Relaxed structures: Fm-3m VN(100) on P4/mmm BaNb7O9(001)

9 cells of VN(100) on 4 of BaNb7O9(001), with [01-1] along [100]; the film is strained by −3.6% and −3.6% in the plane and +2.4% along its normal. The learned potential PET-MAD placed the film on the substrate, for up to three pairs of terminations. DFT then relaxed up to 6 Å on each side of the interface, with the rest of the substrate held and the rest of the film rigid, and the same atoms of each slab alone.

The interface (4 Ba, 54 N, 28 Nb, 36 O and 54 V atoms), relaxed in r2SCAN+rVV10:
176
Lattice="8.3824 0 0 0 8.3824 0 0 0 38.4" pbc="T T F"
O 2.09 2.096 7.346
O 6.281 2.096 7.346
O 2.09 6.287 7.346
O 6.281 6.287 7.346
Ba 0.002 0.002 7.452
Ba 4.193 0.002 7.452
Ba 0.002 4.193 7.452
Ba 4.193 4.193 7.452
O 2.094 0 9.282
O 6.285 0 9.282
O 0 2.099 9.282
O 4.191 2.099 9.282
O 2.094 4.191 9.282
O 6.285 4.191 9.282
O 0 6.29 9.282
O 4.191 6.29 9.282
Nb 2.096 2.097 9.393
Nb 6.287 2.097 9.393
Nb 2.096 6.288 9.393
Nb 6.287 6.288 9.393
Nb -0.001 2.093 11.388
Nb 4.191 2.093 11.388
Nb 2.098 4.189 11.389
Nb 6.289 4.189 11.389
Nb -0.001 6.285 11.388
Nb 4.191 6.285 11.388
Nb 2.098 8.381 11.389
Nb 6.289 8.381 11.389
O 0.001 4.19 11.474
O 4.192 4.19 11.474
O 0.001 8.381 11.474
O 4.192 8.381 11.474
O 0.002 2.095 13.499
Nb 2.099 2.091 13.537
O 4.193 2.095 13.52
Nb 6.286 2.091 13.53
O 2.095 4.189 13.499
O 6.29 4.188 13.497
O 0.002 6.282 13.497
Nb 2.099 6.286 13.53
O 4.193 6.282 13.517
Nb 6.287 6.285 13.534
O 2.095 8.38 13.522
O 6.29 8.38 13.517
O 0.002 4.188 15.538
O 4.194 4.187 15.551
Nb 6.292 4.191 15.65
O 0.003 8.379 15.552
O 4.193 8.379 15.608
Nb 0.005 2.096 15.653
Nb 4.193 2.099 15.694
Nb 2.094 4.185 15.654
Nb 4.196 6.277 15.689
Nb 8.381 6.28 15.651
Nb 2.09 8.379 15.696
Nb 6.295 8.376 15.688
O 0.003 2.122 17.649
O 2.069 4.188 17.648
O 6.322 4.185 17.646
O 0.005 6.251 17.647
Nb 2.1 2.091 17.681
Nb 6.281 2.08 17.687
O 4.194 2.158 17.717
O 4.196 6.213 17.704
Nb 2.109 6.292 17.685
Nb 6.287 6.286 17.692
O 2.033 8.379 17.722
O 6.36 8.376 17.7
N 5.715 1.373 20.049
N 5.717 6.887 20.025
N 2.865 1.361 20.088
N 2.853 6.896 20.066
N 0.095 4.129 20.236
N 0.098 1.321 20.268
N 2.904 4.129 20.266
N 5.673 4.127 20.278
N 0.099 6.935 20.276
V 4.281 2.709 20.441
V 4.284 5.556 20.442
V 1.52 8.331 20.44
V 4.296 8.316 20.402
V 7.054 8.318 20.442
V 1.465 2.764 20.523
V 7.127 2.762 20.511
V 1.46 5.483 20.514
V 7.109 5.497 20.512
V 2.889 1.33 22.242
V 5.684 1.337 22.234
V 2.89 6.92 22.236
V 5.688 6.92 22.233
V 0.095 1.307 22.317
V 2.92 4.128 22.317
V 5.665 4.122 22.316
V 0.102 6.943 22.315
N 4.287 2.713 22.431
V 0.094 4.131 22.377
N 4.292 5.541 22.43
N 1.51 8.318 22.433
N 4.29 8.317 22.373
N 7.065 8.317 22.428
N 1.498 2.726 22.485
N 7.08 2.725 22.476
N 1.501 5.526 22.478
N 7.078 5.53 22.478
N 5.679 1.325 24.446
N 2.901 6.928 24.45
N 5.679 6.929 24.442
N 0.098 1.324 24.502
N 2.9 1.323 24.455
N 0.097 4.127 24.519
N 2.901 4.128 24.502
N 5.68 4.126 24.5
N 0.098 6.928 24.501
V 1.51 2.718 24.696
V 4.288 2.716 24.704
V 7.071 2.716 24.699
V 1.508 5.539 24.699
V 4.293 5.539 24.702
V 7.068 5.539 24.698
V 1.508 8.314 24.704
V 4.293 8.318 24.705
V 7.067 8.319 24.702
V 0.1 1.335 26.653
V 2.894 1.335 26.653
V 5.688 1.335 26.653
N 1.497 2.732 26.653
N 4.291 2.732 26.653
N 7.085 2.732 26.653
V 0.1 4.129 26.653
V 2.894 4.129 26.653
V 5.688 4.129 26.653
N 1.497 5.526 26.653
N 4.291 5.526 26.653
N 7.085 5.526 26.653
V 0.1 6.923 26.653
V 2.894 6.923 26.653
V 5.688 6.923 26.653
N 1.497 8.32 26.653
N 4.291 8.32 26.653
N 7.085 8.32 26.653
N 0.101 1.33 28.714
N 2.895 1.33 28.714
N 5.689 1.33 28.714
N 0.101 4.124 28.714
N 2.895 4.124 28.714
N 5.689 4.124 28.714
N 0.101 6.918 28.714
N 2.895 6.918 28.714
N 5.689 6.918 28.714
V 1.496 2.727 28.904
V 4.29 2.727 28.904
V 7.084 2.727 28.904
V 1.496 5.521 28.904
V 4.29 5.521 28.904
V 7.084 5.521 28.904
V 1.496 8.315 28.904
V 4.29 8.315 28.904
V 7.084 8.315 28.904
V 0.103 1.338 30.703
V 2.897 1.338 30.703
V 5.691 1.338 30.703
V 0.103 4.132 30.703
V 2.897 4.132 30.703
V 5.691 4.132 30.703
V 0.103 6.926 30.703
V 2.897 6.926 30.703
V 5.691 6.926 30.703
N 1.501 2.735 30.988
N 4.295 2.735 30.988
N 7.09 2.735 30.988
N 1.501 5.529 30.988
N 4.295 5.529 30.988
N 7.09 5.529 30.988
N 1.501 8.324 30.988
N 4.295 8.324 30.988
N 7.09 8.324 30.988

The strained slab of Fm-3m VN(100) alone (54 N and 54 V atoms), relaxed in r2SCAN+rVV10:
108
Lattice="8.3824 0 0 0 8.3824 0 0 0 24" pbc="T T F"
N 0.149 1.157 6.545
N 2.943 1.157 6.546
N 5.737 1.157 6.547
N 0.149 3.951 6.546
N 2.943 3.951 6.545
N 5.737 3.951 6.547
N 0.148 6.745 6.546
N 2.943 6.745 6.545
N 5.737 6.745 6.546
V 1.544 2.556 6.856
V 4.338 2.554 6.856
V 7.132 2.554 6.857
V 1.544 5.348 6.856
V 7.133 5.347 6.855
V 4.338 5.35 6.856
V 1.544 8.141 6.855
V 4.338 8.142 6.856
V 7.132 8.144 6.856
V 0.149 1.156 8.66
V 2.943 1.156 8.662
V 5.737 1.157 8.663
V 2.943 3.95 8.66
V 0.149 3.951 8.662
V 5.737 3.95 8.662
V 0.149 6.745 8.661
V 2.943 6.745 8.662
V 5.737 6.744 8.66
N 1.545 2.554 8.822
N 4.339 2.553 8.821
N 7.134 2.554 8.822
N 1.545 5.348 8.821
N 4.339 5.348 8.822
N 7.133 5.347 8.821
N 1.545 8.142 8.821
N 4.34 8.142 8.822
N 7.133 8.142 8.822
N 0.144 1.157 10.857
N 2.94 1.157 10.858
N 5.732 1.159 10.858
N 0.144 3.953 10.858
N 2.938 3.951 10.856
N 5.734 3.951 10.858
N 0.146 6.745 10.858
N 2.938 6.747 10.858
N 5.732 6.745 10.857
V 1.537 2.553 11.087
V 4.332 2.559 11.086
V 7.131 2.553 11.086
V 1.542 5.348 11.086
V 4.332 5.347 11.087
V 7.125 5.352 11.086
V 1.537 8.146 11.086
V 4.336 8.141 11.086
V 7.126 8.142 11.087
V 0.144 1.159 13.036
V 2.938 1.159 13.036
V 5.732 1.159 13.036
N 1.541 2.556 13.036
N 4.335 2.556 13.036
N 7.129 2.556 13.036
V 0.144 3.953 13.036
V 2.938 3.953 13.036
V 5.732 3.953 13.036
N 1.541 5.35 13.036
N 4.335 5.35 13.036
N 7.129 5.35 13.036
V 0.144 6.747 13.036
V 2.938 6.747 13.036
V 5.732 6.747 13.036
N 1.541 8.144 13.036
N 4.335 8.144 13.036
N 7.129 8.144 13.036
N 0.144 1.154 15.097
N 2.939 1.154 15.097
N 5.733 1.154 15.097
N 0.144 3.948 15.097
N 2.939 3.948 15.097
N 5.733 3.948 15.097
N 0.144 6.742 15.097
N 2.939 6.742 15.097
N 5.733 6.742 15.097
V 1.54 2.551 15.287
V 4.334 2.551 15.287
V 7.128 2.551 15.287
V 1.54 5.345 15.287
V 4.334 5.345 15.287
V 7.128 5.345 15.287
V 1.54 8.139 15.287
V 4.334 8.139 15.287
V 7.128 8.139 15.287
V 0.147 1.161 17.087
V 2.941 1.161 17.087
V 5.735 1.161 17.087
V 0.147 3.956 17.087
V 2.941 3.956 17.087
V 5.735 3.956 17.087
V 0.147 6.75 17.087
V 2.941 6.75 17.087
V 5.735 6.75 17.087
N 1.545 2.559 17.372
N 4.34 2.559 17.372
N 7.134 2.559 17.372
N 1.545 5.353 17.372
N 4.34 5.353 17.372
N 7.134 5.353 17.372
N 1.545 8.148 17.372
N 4.34 8.148 17.372
N 7.134 8.148 17.372

The interface (4 Ba, 54 N, 28 Nb, 36 O and 54 V atoms), relaxed in r2SCAN+rVV10:
176
Lattice="8.3824 0 0 0 8.3824 0 0 0 38.4" pbc="T T F"
O 2.085 0.005 7.183
O 6.276 0.005 7.183
O 4.185 2.095 7.185
O 8.377 2.095 7.185
O 2.085 4.196 7.183
O 6.276 4.196 7.183
O 4.185 6.286 7.185
O 8.377 6.286 7.185
Nb 2.094 2.106 7.314
Nb 6.286 2.106 7.314
Nb 2.094 6.297 7.314
Nb 6.286 6.297 7.314
Nb 4.185 2.099 9.214
Nb 8.377 2.099 9.214
Nb 2.093 4.183 9.214
Nb 6.284 4.183 9.214
Nb 4.185 6.29 9.214
Nb 8.377 6.29 9.214
Nb 2.093 8.374 9.214
Nb 6.284 8.374 9.214
O 4.188 0.003 9.38
O 8.379 0.003 9.38
O 4.188 4.194 9.38
O 8.379 4.194 9.38
O 2.086 0.005 11.403
O 6.277 0.005 11.403
Nb 2.093 2.099 11.437
O 4.187 2.096 11.403
Nb 6.284 2.099 11.437
O 8.378 2.096 11.403
O 2.086 4.196 11.403
O 6.277 4.196 11.403
Nb 2.093 6.29 11.437
O 4.187 6.287 11.403
Nb 6.284 6.29 11.437
O 8.378 6.287 11.403
O 4.186 0.002 13.482
Nb 6.281 0 13.526
O 8.377 0.002 13.482
Nb 4.185 2.098 13.525
Nb 8.375 2.098 13.524
Nb 2.091 4.194 13.526
O 4.186 4.194 13.482
Nb 6.281 4.192 13.525
O 8.377 4.194 13.483
Nb 4.183 6.29 13.529
Nb 8.377 6.29 13.527
Nb 2.091 8.381 13.528
O 2.092 0.003 15.631
O 6.276 0.002 15.627
Nb 2.09 2.099 15.575
O 4.186 2.093 15.626
Nb 6.281 2.098 15.577
O 8.377 2.094 15.618
O 2.091 4.195 15.618
O 6.277 4.195 15.62
Nb 2.089 6.289 15.572
O 4.186 6.29 15.634
Nb 6.283 6.288 15.573
O 8.377 6.29 15.618
O 2.094 2.126 17.553
O 6.289 2.113 17.551
Ba 8.375 4.194 17.61
O 2.072 6.283 17.564
O 6.311 6.294 17.56
Ba 4.181 8.367 17.649
Ba 8.376 8.359 17.647
Ba 4.17 4.194 17.65
N 0.08 1.649 20.478
N 2.893 4.445 20.469
N 5.657 4.445 20.476
N 0.082 4.451 20.45
N 0.08 7.264 20.462
N 2.897 7.271 20.522
N 5.655 7.272 20.539
N 2.898 1.649 20.569
N 5.654 1.648 20.588
V 1.496 3.031 20.83
V 7.049 3.035 20.843
V 1.506 5.87 20.792
V 7.038 5.868 20.806
V 1.49 0.272 20.884
V 7.057 0.274 20.896
V 4.278 3.046 20.91
V 4.276 5.86 20.878
V 4.274 0.268 20.952
V 0.085 4.457 22.584
V 2.866 4.455 22.639
V 5.68 4.456 22.65
V 0.083 7.237 22.625
V 0.084 1.667 22.656
V 2.875 1.663 22.715
V 5.672 1.661 22.729
V 2.872 7.244 22.685
V 5.677 7.244 22.695
N 1.473 0.26 22.826
N 7.077 0.26 22.836
N 1.474 3.063 22.785
N 4.274 3.067 22.847
N 7.074 3.063 22.796
N 1.476 5.848 22.755
N 4.273 5.845 22.821
N 7.074 5.847 22.767
N 4.272 0.258 22.879
N 0.082 1.666 24.841
N 0.085 4.458 24.823
N 2.866 4.458 24.836
N 5.681 4.456 24.838
N 0.085 7.236 24.831
N 2.871 1.664 24.871
N 5.676 1.663 24.878
N 2.869 7.239 24.856
N 5.676 7.242 24.862
V 1.468 0.26 25.078
V 4.269 0.256 25.076
V 7.088 0.254 25.078
V 1.473 3.065 25.084
V 4.272 3.077 25.077
V 7.082 3.068 25.082
V 1.473 5.844 25.085
V 4.277 5.837 25.079
V 7.077 5.846 25.085
N 1.478 0.264 27.03
N 4.272 0.264 27.03
N 7.066 0.264 27.03
V 0.081 1.66 27.03
V 2.875 1.66 27.03
V 5.669 1.66 27.03
N 1.478 3.058 27.03
N 4.272 3.058 27.03
N 7.066 3.058 27.03
V 0.081 4.455 27.03
V 2.875 4.455 27.03
V 5.669 4.455 27.03
N 1.478 5.852 27.03
N 4.272 5.852 27.03
N 7.066 5.852 27.03
V 0.081 7.249 27.03
V 2.875 7.249 27.03
V 5.669 7.249 27.03
N 0.082 1.655 29.091
N 2.876 1.655 29.091
N 5.67 1.655 29.091
N 0.082 4.45 29.091
N 2.876 4.45 29.091
N 5.67 4.45 29.091
N 0.082 7.244 29.091
N 2.876 7.244 29.091
N 5.67 7.244 29.091
V 1.477 0.258 29.281
V 4.271 0.258 29.281
V 7.066 0.258 29.281
V 1.477 3.053 29.281
V 4.271 3.053 29.281
V 7.066 3.053 29.281
V 1.477 5.847 29.281
V 4.271 5.847 29.281
V 7.066 5.847 29.281
V 0.084 1.663 31.081
V 2.878 1.663 31.081
V 5.672 1.663 31.081
V 0.084 4.457 31.081
V 2.878 4.457 31.081
V 5.672 4.457 31.081
V 0.084 7.252 31.081
V 2.878 7.252 31.081
V 5.672 7.252 31.081
N 1.483 0.267 31.366
N 4.277 0.267 31.366
N 7.071 0.267 31.366
N 1.483 3.061 31.366
N 4.277 3.061 31.366
N 7.071 3.061 31.366
N 1.483 5.855 31.366
N 4.277 5.855 31.366
N 7.071 5.855 31.366
